Relaxed structures from a DFT study of Rh on Pt's site at the top of the slip by 1/6[11-2] on (111) in Pt (Fm-3m)

They can include metastable forms and reference structures, such as a clean host or a free molecule. Learned potentials proposed many of the starting structures, and made any amorphous part.

A guest at one site (Pt119Rh), relaxed in r2SCAN with the slip held:
120
Lattice="8.3613 -4.8274 0 0 9.6548 0 -0.1672 1.5126 22.8473" pbc="T T T"
Pt 5.574 -1.609 1.094
Pt 1.394 0.805 1.096
Pt 4.18 0.805 1.096
Pt 6.967 0.805 1.094
Pt 0.001 3.218 1.094
Pt 2.787 3.218 1.097
Pt 5.573 3.218 1.095
Pt 1.394 5.632 1.095
Pt 4.181 5.632 1.094
Pt 6.968 5.632 1.094
Pt 0 8.046 1.094
Pt 2.787 8.047 1.094
Pt 4.18 -0.805 3.373
Pt 6.967 -0.804 3.37
Pt 0 1.609 3.373
Pt 2.787 1.609 3.376
Pt 5.574 1.609 3.374
Pt 1.393 4.023 3.374
Pt 4.181 4.023 3.374
Pt 6.968 4.023 3.37
Pt 0 6.437 3.37
Pt 2.787 6.436 3.37
Pt 5.574 6.436 3.37
Pt 1.394 8.85 3.373
Pt 6.966 -2.411 5.643
Pt 5.57 0.003 5.649
Pt 6.97 2.416 5.644
Pt -0.003 4.828 5.644
Pt 2.787 4.822 5.649
Pt 5.577 4.828 5.644
Pt 1.395 7.238 5.643
Pt 4.18 7.238 5.643
Pt 0.004 9.658 5.649
Pt 2.787 0 5.651
Pt 1.394 2.414 5.651
Pt 4.181 2.414 5.651
Pt 5.571 -1.608 7.913
Pt 1.4 0.808 7.928
Pt 4.173 0.81 7.928
Pt 6.965 0.807 7.914
Pt -0.002 3.22 7.913
Pt 2.788 3.209 7.929
Pt 5.577 3.22 7.914
Pt 1.393 5.628 7.913
Pt 4.182 5.628 7.913
Pt 6.97 5.634 7.913
Pt 0.003 8.046 7.912
Pt 2.787 8.043 7.912
Pt 4.173 -0.788 10.208
Pt 6.97 -0.803 10.209
Pt 0.017 1.61 10.208
Rh 2.782 1.607 10.207
Pt 5.555 1.609 10.212
Pt 1.404 4.008 10.209
Pt 4.17 4.006 10.212
Pt 6.968 4.023 10.21
Pt 0.002 6.436 10.208
Pt 2.789 6.437 10.208
Pt 5.575 6.438 10.208
Pt 1.403 8.864 10.208
Pt 5.405 -1.705 12.542
Pt 8.193 -1.707 12.543
Pt 1.232 0.711 12.533
Pt 4.008 0.714 12.525
Pt 6.801 0.708 12.544
Pt 2.623 3.115 12.526
Pt 5.408 3.122 12.545
Pt 8.194 3.121 12.544
Pt 1.226 5.533 12.543
Pt 4.014 5.536 12.544
Pt 6.8 5.536 12.544
Pt 2.618 7.949 12.543
Pt 8.195 -3.317 14.841
Pt 4.014 -0.899 14.839
Pt 6.802 -0.903 14.844
Pt 2.621 1.513 14.837
Pt 5.406 1.511 14.84
Pt 8.194 1.512 14.845
Pt 1.229 3.925 14.84
Pt 4.011 3.927 14.841
Pt 6.799 3.925 14.845
Pt 2.619 6.342 14.844
Pt 5.407 6.341 14.844
Pt 1.225 8.755 14.841
Pt 6.801 -2.511 17.113
Pt 2.62 -0.096 17.11
Pt 5.407 -0.097 17.111
Pt 8.194 -0.097 17.114
Pt 1.227 2.317 17.111
Pt 4.013 2.317 17.11
Pt 6.8 2.317 17.114
Pt 2.62 4.731 17.112
Pt 5.407 4.731 17.114
Pt 8.194 4.731 17.112
Pt 1.226 7.145 17.113
Pt 4.013 7.145 17.113
Pt 5.407 -1.705 19.386
Pt 8.194 -1.706 19.386
Pt 1.227 0.708 19.385
Pt 4.013 0.708 19.385
Pt 6.8 0.708 19.387
Pt 2.62 3.122 19.386
Pt 5.407 3.121 19.386
Pt 8.194 3.122 19.387
Pt 1.226 5.535 19.387
Pt 4.013 5.535 19.387
Pt 6.801 5.535 19.387
Pt 2.62 7.949 19.386
Pt 8.194 -3.315 21.663
Pt 4.013 -0.901 21.663
Pt 6.801 -0.901 21.663
Pt 2.62 1.513 21.663
Pt 5.407 1.513 21.663
Pt 8.194 1.513 21.664
Pt 1.226 3.926 21.664
Pt 4.013 3.926 21.664
Pt 6.8 3.926 21.663
Pt 2.62 6.34 21.664
Pt 5.407 6.34 21.663
Pt 1.226 8.754 21.663

A guest at one site (Pt119Rh), relaxed in r2SCAN with the slip held:
120
Lattice="8.3613 -4.8274 0 0 9.6548 0 -0.1672 1.5126 22.8473" pbc="T T T"
Pt 5.575 -1.609 1.094
Pt 1.394 0.804 1.098
Pt 4.18 0.804 1.097
Pt 6.968 0.805 1.095
Pt 0 3.218 1.098
Pt 2.787 3.218 1.098
Pt 5.574 3.218 1.094
Pt 1.394 5.632 1.094
Pt 4.181 5.632 1.095
Pt 6.968 5.632 1.097
Pt 0 8.046 1.097
Pt 2.787 8.046 1.097
Pt 4.178 -0.803 3.375
Pt 6.965 -0.804 3.372
Pt 0 1.609 3.377
Pt 2.787 1.609 3.377
Pt 5.576 1.611 3.372
Pt 1.394 4.019 3.376
Pt 4.183 4.023 3.372
Pt 6.971 4.025 3.375
Pt 0.001 6.434 3.372
Pt 2.786 6.434 3.372
Pt 5.573 6.438 3.372
Pt 1.394 8.85 3.377
Pt 6.967 -2.413 5.644
Pt 5.57 0.002 5.645
Pt 4.182 2.414 5.644
Pt 6.971 2.416 5.645
Pt 0 4.823 5.645
Pt 2.787 4.823 5.645
Pt 5.578 4.829 5.645
Pt 1.394 7.24 5.644
Pt 4.177 7.243 5.645
Pt 2.777 0.005 5.659
Pt 1.393 2.403 5.66
Pt 0.01 9.661 5.659
Pt 5.573 -1.609 7.909
Rh 1.394 0.805 7.91
Pt 4.165 0.805 7.91
Pt 6.967 0.804 7.908
Pt 0.007 3.205 7.91
Pt 2.78 3.205 7.91
Pt 5.575 3.219 7.909
Pt 1.393 5.631 7.909
Pt 4.181 5.632 7.908
Pt 6.984 5.632 7.91
Pt 0.008 8.059 7.909
Pt 2.779 8.059 7.91
Pt 4.181 -0.804 10.206
Pt 6.971 -0.806 10.204
Pt 0.008 1.604 10.193
Pt 2.78 1.605 10.193
Pt 5.572 1.607 10.204
Pt 1.394 4.023 10.206
Pt 4.178 4.022 10.204
Pt 6.967 4.023 10.206
Pt -0.001 6.439 10.204
Pt 2.787 6.44 10.204
Pt 5.576 6.435 10.205
Pt 1.393 8.86 10.192
Pt 5.407 -1.705 12.543
Pt 8.194 -1.706 12.542
Pt 1.226 0.708 12.54
Pt 4.013 0.708 12.541
Pt 6.801 0.708 12.543
Pt 2.62 3.121 12.542
Pt 5.407 3.122 12.543
Pt 8.194 3.122 12.543
Pt 1.227 5.536 12.543
Pt 4.013 5.536 12.543
Pt 6.8 5.536 12.543
Pt 2.62 7.95 12.541
Pt 8.194 -3.315 14.844
Pt 4.013 -0.901 14.844
Pt 6.8 -0.901 14.844
Pt 2.62 1.513 14.843
Pt 5.407 1.513 14.844
Pt 8.194 1.512 14.844
Pt 1.226 3.926 14.844
Pt 4.014 3.926 14.844
Pt 6.801 3.927 14.844
Pt 2.62 6.34 14.844
Pt 5.407 6.34 14.844
Pt 1.227 8.754 14.843
Pt 6.8 -2.51 17.114
Pt 2.62 -0.096 17.113
Pt 5.407 -0.097 17.114
Pt 8.194 -0.096 17.114
Pt 1.226 2.317 17.114
Pt 4.014 2.317 17.114
Pt 6.8 2.317 17.114
Pt 2.62 4.731 17.114
Pt 5.407 4.731 17.114
Pt 8.194 4.731 17.114
Pt 1.226 7.145 17.114
Pt 4.013 7.145 17.114
Pt 5.407 -1.706 19.388
Pt 8.194 -1.706 19.388
Pt 1.226 0.708 19.388
Pt 4.013 0.708 19.388
Pt 6.8 0.708 19.388
Pt 2.62 3.122 19.388
Pt 5.407 3.122 19.388
Pt 8.194 3.122 19.387
Pt 1.226 5.535 19.388
Pt 4.013 5.536 19.388
Pt 6.8 5.535 19.388
Pt 2.62 7.949 19.387
Pt 8.194 -3.315 21.666
Pt 4.013 -0.901 21.665
Pt 6.801 -0.901 21.665
Pt 2.62 1.513 21.666
Pt 5.407 1.513 21.665
Pt 8.194 1.512 21.665
Pt 1.226 3.926 21.666
Pt 4.013 3.926 21.665
Pt 6.801 3.926 21.664
Pt 2.62 6.34 21.665
Pt 5.407 6.34 21.665
Pt 1.226 8.754 21.664

A guest at one site (Pt119Rh), relaxed in r2SCAN with the slip held:
120
Lattice="8.3613 -4.8274 0 0 9.6548 0 -0.1672 1.5126 22.8473" pbc="T T T"
Pt 5.573 -1.608 1.096
Pt 1.394 0.805 1.101
Pt 4.178 0.806 1.099
Pt 6.966 0.805 1.096
Pt 0 3.218 1.101
Pt 2.787 3.218 1.101
Pt 5.576 3.22 1.096
Pt 1.394 5.629 1.099
Pt 4.183 5.632 1.096
Pt 6.971 5.634 1.099
Pt 0.001 8.044 1.096
Pt 2.786 8.044 1.096
Pt 4.177 -0.803 3.373
Pt 6.967 -0.804 3.372
Pt 0.009 1.614 3.386
Pt 2.778 1.614 3.386
Pt 5.571 1.611 3.373
Pt 1.394 4.012 3.387
Pt 4.182 4.023 3.372
Pt 6.971 4.025 3.373
Pt 0 6.433 3.373
Pt 2.787 6.433 3.373
Pt 5.578 6.439 3.373
Pt 1.393 8.849 3.372
Pt 6.984 -2.414 5.641
Pt 2.779 0.014 5.641
Pt 5.574 0 5.641
Rh 1.393 2.414 5.643
Pt 4.164 2.414 5.641
Pt 6.967 2.414 5.641
Pt 0.008 4.814 5.641
Pt 2.779 4.814 5.641
Pt 5.574 4.828 5.641
Pt 1.394 7.241 5.641
Pt 4.181 7.241 5.641
Pt 0.008 9.668 5.641
Pt 5.578 -1.611 7.905
Pt 1.394 0.814 7.893
Pt 4.182 0.804 7.906
Pt 6.971 0.803 7.905
Pt 0.009 3.213 7.893
Pt 2.778 3.213 7.894
Pt 5.571 3.217 7.905
Pt 1.393 5.633 7.906
Pt 4.177 5.63 7.906
Pt 6.967 5.632 7.906
Pt 0 8.049 7.905
Pt 2.787 8.049 7.905
Pt 4.181 -0.805 10.206
Pt 6.968 -0.806 10.203
Pt 0 1.609 10.202
Pt 2.788 1.609 10.202
Pt 5.575 1.608 10.206
Pt 1.394 4.023 10.202
Pt 4.181 4.023 10.203
Pt 6.967 4.022 10.206
Pt 0 6.437 10.206
Pt 2.787 6.438 10.206
Pt 5.573 6.436 10.206
Pt 1.393 8.852 10.202
Pt 5.407 -1.706 12.545
Pt 8.194 -1.706 12.543
Pt 1.226 0.708 12.543
Pt 4.013 0.709 12.543
Pt 6.801 0.709 12.545
Pt 2.619 3.121 12.543
Pt 5.407 3.122 12.544
Pt 8.194 3.122 12.545
Pt 1.227 5.535 12.544
Pt 4.013 5.535 12.544
Pt 6.801 5.536 12.544
Pt 2.621 7.949 12.545
Pt 8.194 -3.315 14.845
Pt 4.014 -0.901 14.846
Pt 6.801 -0.901 14.846
Pt 2.62 1.513 14.845
Pt 5.407 1.512 14.846
Pt 8.195 1.513 14.846
Pt 1.226 3.926 14.846
Pt 4.013 3.926 14.845
Pt 6.8 3.926 14.845
Pt 2.62 6.34 14.846
Pt 5.407 6.34 14.846
Pt 1.226 8.754 14.845
Pt 6.801 -2.51 17.116
Pt 2.62 -0.097 17.115
Pt 5.407 -0.097 17.116
Pt 8.194 -0.096 17.116
Pt 1.226 2.317 17.115
Pt 4.013 2.317 17.115
Pt 6.801 2.317 17.116
Pt 2.62 4.731 17.116
Pt 5.407 4.731 17.115
Pt 8.194 4.731 17.115
Pt 1.226 7.145 17.116
Pt 4.013 7.145 17.115
Pt 5.407 -1.706 19.389
Pt 8.194 -1.706 19.39
Pt 1.226 0.709 19.389
Pt 4.013 0.708 19.389
Pt 6.801 0.708 19.389
Pt 2.62 3.122 19.39
Pt 5.407 3.122 19.389
Pt 8.194 3.122 19.389
Pt 1.226 5.535 19.39
Pt 4.013 5.535 19.389
Pt 6.801 5.535 19.389
Pt 2.62 7.949 19.389
Pt 8.194 -3.315 21.667
Pt 4.013 -0.901 21.665
Pt 6.801 -0.901 21.667
Pt 2.62 1.513 21.667
Pt 5.407 1.512 21.665
Pt 8.194 1.513 21.668
Pt 1.226 3.926 21.669
Pt 4.013 3.926 21.667
Pt 6.801 3.926 21.665
Pt 2.62 6.34 21.668
Pt 5.407 6.34 21.665
Pt 1.226 8.754 21.664

A guest at one site (Pt119Rh), relaxed in r2SCAN with the slip held:
120
Lattice="8.3613 -4.8274 0 0 9.6548 0 -0.1672 1.5126 22.8473" pbc="T T T"
Pt 5.571 -1.607 1.097
Pt 1.403 0.81 1.111
Pt 4.171 0.81 1.11
Pt 6.965 0.806 1.097
Pt -0.001 3.219 1.096
Pt 2.787 3.208 1.111
Pt 5.575 3.219 1.096
Pt 1.393 5.628 1.097
Pt 4.181 5.628 1.097
Pt 6.971 5.634 1.097
Pt 0.003 8.047 1.097
Pt 2.787 8.044 1.096
Pt 4.173 -0.791 3.368
Pt 6.968 -0.805 3.369
Pt 0.016 1.609 3.369
Rh 2.787 1.609 3.369
Pt 5.558 1.609 3.369
Pt 1.402 4.009 3.369
Pt 4.173 4.009 3.369
Pt 6.968 4.023 3.369
Pt 0 6.436 3.369
Pt 2.787 6.437 3.369
Pt 5.574 6.437 3.369
Pt 1.401 8.864 3.369
Pt 6.971 -2.416 5.637
Pt 2.787 0.01 5.623
Pt 5.575 -0.001 5.638
Pt 1.403 2.408 5.623
Pt 4.171 2.408 5.623
Pt 6.964 2.412 5.637
Pt 0.003 4.826 5.637
Pt 2.787 4.829 5.638
Pt 5.571 4.826 5.637
Pt 1.393 7.245 5.637
Pt 4.181 7.245 5.637
Pt -0.001 9.654 5.638
Pt 5.577 -1.61 7.907
Pt 1.394 0.805 7.901
Pt 4.181 0.805 7.901
Pt 6.969 0.803 7.907
Pt 0.003 3.217 7.903
Pt 2.787 3.218 7.901
Pt 5.571 3.216 7.903
Pt 1.394 5.634 7.907
Pt 4.18 5.634 7.907
Pt 6.966 5.63 7.907
Pt -0.003 8.045 7.907
Pt 2.787 8.049 7.903
Pt 4.18 -0.805 10.205
Pt 6.966 -0.804 10.208
Pt 0 1.61 10.205
Pt 2.787 1.609 10.203
Pt 5.574 1.61 10.205
Pt 1.393 4.022 10.205
Pt 4.181 4.022 10.206
Pt 6.97 4.024 10.209
Pt 0 6.437 10.208
Pt 2.787 6.435 10.208
Pt 5.574 6.436 10.208
Pt 1.394 8.85 10.205
Pt 5.406 -1.705 12.546
Pt 8.194 -1.706 12.546
Pt 1.226 0.708 12.545
Pt 4.013 0.708 12.544
Pt 6.8 0.709 12.547
Pt 2.62 3.121 12.545
Pt 5.407 3.122 12.546
Pt 8.195 3.122 12.546
Pt 1.226 5.535 12.546
Pt 4.014 5.535 12.547
Pt 6.801 5.536 12.547
Pt 2.62 7.949 12.546
Pt 8.194 -3.315 14.847
Pt 4.013 -0.901 14.847
Pt 6.801 -0.901 14.847
Pt 2.62 1.513 14.847
Pt 5.407 1.513 14.847
Pt 8.194 1.513 14.848
Pt 1.226 3.926 14.847
Pt 4.013 3.926 14.847
Pt 6.8 3.926 14.847
Pt 2.62 6.34 14.847
Pt 5.407 6.34 14.847
Pt 1.226 8.754 14.847
Pt 6.801 -2.51 17.117
Pt 2.62 -0.096 17.116
Pt 5.407 -0.096 17.117
Pt 8.195 -0.097 17.117
Pt 1.227 2.317 17.118
Pt 4.013 2.317 17.118
Pt 6.8 2.317 17.117
Pt 2.62 4.73 17.118
Pt 5.406 4.731 17.117
Pt 8.194 4.731 17.117
Pt 1.226 7.144 17.117
Pt 4.013 7.144 17.117
Pt 5.407 -1.706 19.389
Pt 8.194 -1.706 19.392
Pt 1.226 0.708 19.392
Pt 4.014 0.708 19.392
Pt 6.801 0.708 19.389
Pt 2.62 3.122 19.393
Pt 5.407 3.122 19.392
Pt 8.194 3.122 19.389
Pt 1.227 5.535 19.392
Pt 4.013 5.535 19.392
Pt 6.8 5.535 19.389
Pt 2.62 7.949 19.389
Pt 8.197 -3.313 21.67
Pt 4.013 -0.903 21.666
Pt 6.799 -0.899 21.666
Pt 2.62 1.512 21.671
Pt 5.404 1.514 21.67
Pt 8.192 1.513 21.666
Pt 1.226 3.926 21.672
Pt 4.013 3.926 21.672
Pt 6.802 3.928 21.666
Pt 2.62 6.337 21.67
Pt 5.409 6.341 21.666
Pt 1.227 8.752 21.666

A guest at one site (Pt119Rh), relaxed in r2SCAN with the slip held:
120
Lattice="8.3613 -4.8274 0 0 9.6548 0 -0.1672 1.5126 22.8473" pbc="T T T"
Pt 5.574 -1.609 1.093
Rh 1.394 0.805 1.093
Pt 4.165 0.804 1.093
Pt 6.968 0.804 1.093
Pt 0.008 3.204 1.093
Pt 2.779 3.205 1.093
Pt 5.574 3.218 1.093
Pt 1.394 5.632 1.093
Pt 4.181 5.632 1.093
Pt 6.984 5.632 1.093
Pt 0.008 8.059 1.093
Pt 2.779 8.06 1.093
Pt 4.182 -0.805 3.366
Pt 6.971 -0.807 3.365
Pt 0.009 1.604 3.351
Pt 2.778 1.604 3.351
Pt 5.571 1.607 3.365
Pt 1.394 4.024 3.366
Pt 4.177 4.021 3.365
Pt 6.967 4.022 3.366
Pt 0 6.44 3.365
Pt 2.787 6.441 3.365
Pt 5.577 6.434 3.365
Pt 1.394 8.861 3.351
Pt 6.971 -2.416 5.634
Pt 2.787 0 5.633
Pt 5.576 -0.002 5.638
Pt 1.394 2.414 5.633
Pt 4.177 2.412 5.634
Pt 6.965 2.413 5.638
Pt 0.001 4.83 5.638
Pt 2.786 4.83 5.638
Pt 5.573 4.826 5.638
Pt 1.394 7.245 5.634
Pt 4.183 7.241 5.638
Pt 0 9.655 5.633
Pt 5.574 -1.609 7.908
Pt 1.394 0.805 7.904
Pt 4.18 0.805 7.906
Pt 6.968 0.804 7.908
Pt 0 3.218 7.906
Pt 2.787 3.218 7.905
Pt 5.574 3.218 7.908
Pt 1.393 5.632 7.908
Pt 4.181 5.632 7.908
Pt 6.968 5.632 7.906
Pt 0 8.046 7.905
Pt 2.787 8.046 7.905
Pt 4.18 -0.804 10.208
Pt 6.968 -0.805 10.208
Pt 0 1.609 10.207
Pt 2.787 1.609 10.207
Pt 5.574 1.609 10.208
Pt 1.394 4.022 10.209
Pt 4.181 4.023 10.208
Pt 6.969 4.023 10.208
Pt 0 6.436 10.208
Pt 2.787 6.436 10.208
Pt 5.574 6.437 10.208
Pt 1.394 8.85 10.207
Pt 5.407 -1.706 12.547
Pt 8.194 -1.706 12.548
Pt 1.226 0.708 12.547
Pt 4.014 0.708 12.547
Pt 6.801 0.708 12.547
Pt 2.62 3.122 12.548
Pt 5.407 3.121 12.547
Pt 8.194 3.122 12.547
Pt 1.226 5.536 12.548
Pt 4.013 5.536 12.547
Pt 6.8 5.535 12.547
Pt 2.62 7.949 12.547
Pt 8.194 -3.315 14.85
Pt 4.013 -0.901 14.848
Pt 6.801 -0.901 14.848
Pt 2.62 1.513 14.849
Pt 5.406 1.513 14.848
Pt 8.194 1.512 14.848
Pt 1.226 3.926 14.85
Pt 4.013 3.926 14.848
Pt 6.801 3.926 14.848
Pt 2.62 6.34 14.848
Pt 5.407 6.34 14.848
Pt 1.226 8.754 14.848
Pt 6.801 -2.51 17.12
Pt 2.62 -0.096 17.12
Pt 5.407 -0.097 17.117
Pt 8.194 -0.097 17.12
Pt 1.226 2.317 17.121
Pt 4.013 2.317 17.12
Pt 6.8 2.317 17.117
Pt 2.62 4.731 17.12
Pt 5.407 4.731 17.117
Pt 8.194 4.731 17.12
Pt 1.226 7.145 17.117
Pt 4.014 7.145 17.117
Pt 5.406 -1.704 19.391
Pt 8.194 -1.706 19.396
Pt 1.226 0.708 19.396
Pt 4.011 0.71 19.394
Pt 6.798 0.709 19.391
Pt 2.62 3.122 19.396
Pt 5.408 3.124 19.391
Pt 8.195 3.119 19.391
Pt 1.226 5.532 19.394
Pt 4.016 5.536 19.391
Pt 6.803 5.537 19.394
Pt 2.619 7.947 19.391
Pt 4.01 -0.899 21.667
Pt 6.8 -0.9 21.667
Pt -0.158 1.518 21.681
Pt 2.611 1.518 21.681
Pt 5.404 1.515 21.667
Pt 8.194 1.509 21.667
Pt 1.226 3.916 21.681
Pt 4.014 3.927 21.667
Pt 6.804 3.928 21.667
Pt 2.62 6.336 21.667
Pt 5.41 6.342 21.667
Pt 1.226 8.752 21.667
